Relaxed surfaces of WTa7Si16 (P222)

Miller indices refer to the conventional cell with roughly a = 8.2 Å, b = 4.8 Å, c = 8.7 Å. A slab's termination, or an adsorbate's site, needn't be the most stable one. Unless it was free, the lattice is the bulk crystal's, which may come from another functional.

A (001) slab (16 Si, 7 Ta and 1 W atoms), relaxed in RPBE with the first 12 atoms held:
24
Lattice="4.7923 0 0 0 8.5867 0 0 0 21.4276" pbc="T T F"
Si 4.723 2.722 6.028
Si 0.069 5.865 6.028
Si 2.465 1.337 6.069
Si 2.328 7.249 6.069
Ta 2.396 4.293 6.258
W 0 0 6.383
Si 1.185 0.848 8.354
Ta 3.584 2.143 8.368
Si 1.195 3.434 8.37
Si 3.598 5.153 8.37
Ta 1.208 6.444 8.368
Si 3.608 7.739 8.354
Ta 2.396 0 10.521
Si 4.753 1.322 10.565
Si 2.421 3.002 10.585
Ta 0 4.293 10.606
Si 2.371 5.584 10.585
Si 0.039 7.265 10.565
Ta 1.256 2.063 12.638
Ta 3.536 6.523 12.638
Si 3.57 0.601 12.85
Si 3.65 3.172 12.867
Si 1.143 5.415 12.867
Si 1.223 7.986 12.85

A (001) slab (16 Si, 7 Ta and 1 W atoms), relaxed in RPBE with the first 12 atoms held:
24
Lattice="4.7923 0 0 0 8.5867 0 0 0 21.4276" pbc="T T F"
Si 3.567 0.604 6.061
Si 3.659 3.204 6.123
Si 1.133 5.382 6.123
Si 1.225 7.983 6.061
Ta 1.26 2.08 6.304
Ta 3.532 6.506 6.304
Ta 2.396 0 8.387
Si 0 1.283 8.387
Si 2.396 2.998 8.387
Ta 0 4.293 8.387
Si 2.396 5.589 8.387
Si 0 7.304 8.387
Si 1.236 0.846 10.603
Ta 3.591 2.151 10.56
Si 1.167 3.469 10.632
Si 3.625 5.117 10.632
Ta 1.201 6.436 10.56
Si 3.556 7.74 10.603
W 0 0 12.549
Ta 2.396 4.293 12.716
Si 2.475 1.352 12.879
Si 4.712 2.696 12.925
Si 0.08 5.891 12.925
Si 2.318 7.235 12.879

A (001) slab with N added as an adsorbate (1 N, 32 Si, 14 Ta and 2 W atoms), relaxed in RPBE with the first 24 atoms held:
49
Lattice="-9.5847 0 0 -4.7923 -8.5867 0 0 0 21.4276" pbc="T T F"
Si -10.81 -7.983 6.061
Si -6.018 -7.983 6.061
Si -10.718 -5.382 6.123
Si -5.925 -5.382 6.123
Si -8.452 -3.204 6.123
Si -3.659 -3.204 6.123
Si -8.359 -0.604 6.061
Si -3.567 -0.604 6.061
Ta -13.117 -6.506 6.304
Ta -8.324 -6.506 6.304
Ta -6.053 -2.08 6.304
Ta -1.26 -2.08 6.304
Si -9.585 -7.304 8.387
Si -4.792 -7.304 8.387
Si -11.981 -5.589 8.387
Si -7.189 -5.589 8.387
Ta -9.585 -4.293 8.387
Ta -4.792 -4.293 8.387
Si -7.189 -2.998 8.387
Si -2.396 -2.998 8.387
Si -9.585 -1.283 8.387
Si -4.792 -1.283 8.387
Ta -7.189 0 8.387
Ta -2.396 0 8.387
Si -13.116 -7.726 10.628
Si -8.335 -7.716 10.568
Ta -10.775 -6.413 10.558
Ta -5.972 -6.436 10.561
Si -8.408 -5.095 10.582
Si -3.631 -5.113 10.61
Si -10.784 -3.493 10.594
Si -5.959 -3.489 10.58
Ta -8.398 -2.167 10.606
Ta -3.613 -2.158 10.625
Si -6.02 -0.844 10.645
Si -1.242 -0.835 10.577
W -9.553 -8.45 12.553
W -9.585 -0.032 12.555
Ta -7.106 -4.305 12.699
Ta -2.598 -4.097 12.702
Si -9.512 -5.705 12.828
Si -9.787 -2.83 12.793
Si -2.421 -1.2 12.84
Si -7.094 -7.221 12.857
Si -11.854 -7.058 12.934
Si -7.161 -1.109 12.935
Si -4.831 -5.991 13.001
Si -4.684 -2.375 13.29
N -6.495 -2.634 13.685

A (001) slab (32 Si, 14 Ta and 2 W atoms), relaxed in RPBE with the first 24 atoms held:
48
Lattice="-9.5847 0 0 -4.7923 -8.5867 0 0 0 21.4276" pbc="T T F"
Si -10.81 -7.983 6.061
Si -6.018 -7.983 6.061
Si -10.718 -5.382 6.123
Si -5.925 -5.382 6.123
Si -8.452 -3.204 6.123
Si -3.659 -3.204 6.123
Si -8.359 -0.604 6.061
Si -3.567 -0.604 6.061
Ta -13.117 -6.506 6.304
Ta -8.324 -6.506 6.304
Ta -6.053 -2.08 6.304
Ta -1.26 -2.08 6.304
Si -9.585 -7.304 8.387
Si -4.792 -7.304 8.387
Si -11.981 -5.589 8.387
Si -7.189 -5.589 8.387
Ta -9.585 -4.293 8.387
Ta -4.792 -4.293 8.387
Si -7.189 -2.998 8.387
Si -2.396 -2.998 8.387
Si -9.585 -1.283 8.387
Si -4.792 -1.283 8.387
Ta -7.189 0 8.387
Ta -2.396 0 8.387
Si -13.141 -7.752 10.624
Si -8.345 -7.722 10.592
Ta -10.784 -6.425 10.561
Ta -5.987 -6.436 10.573
Si -8.404 -5.109 10.633
Si -3.634 -5.119 10.615
Si -10.765 -3.478 10.633
Si -5.949 -3.467 10.615
Ta -8.385 -2.161 10.56
Ta -3.597 -2.151 10.574
Si -1.239 -0.865 10.592
Si -6.027 -0.835 10.624
W -9.587 -8.498 12.559
W -9.579 -0.091 12.558
Ta -7.094 -4.309 12.699
Ta -2.486 -4.282 12.7
Si -7.118 -7.277 12.871
Si -11.906 -7.2 12.888
Si -9.645 -5.681 12.888
Si -9.522 -2.911 12.886
Si -7.261 -1.39 12.887
Si -2.464 -1.31 12.871
Si -4.868 -6.104 13.025
Si -4.714 -2.486 13.026
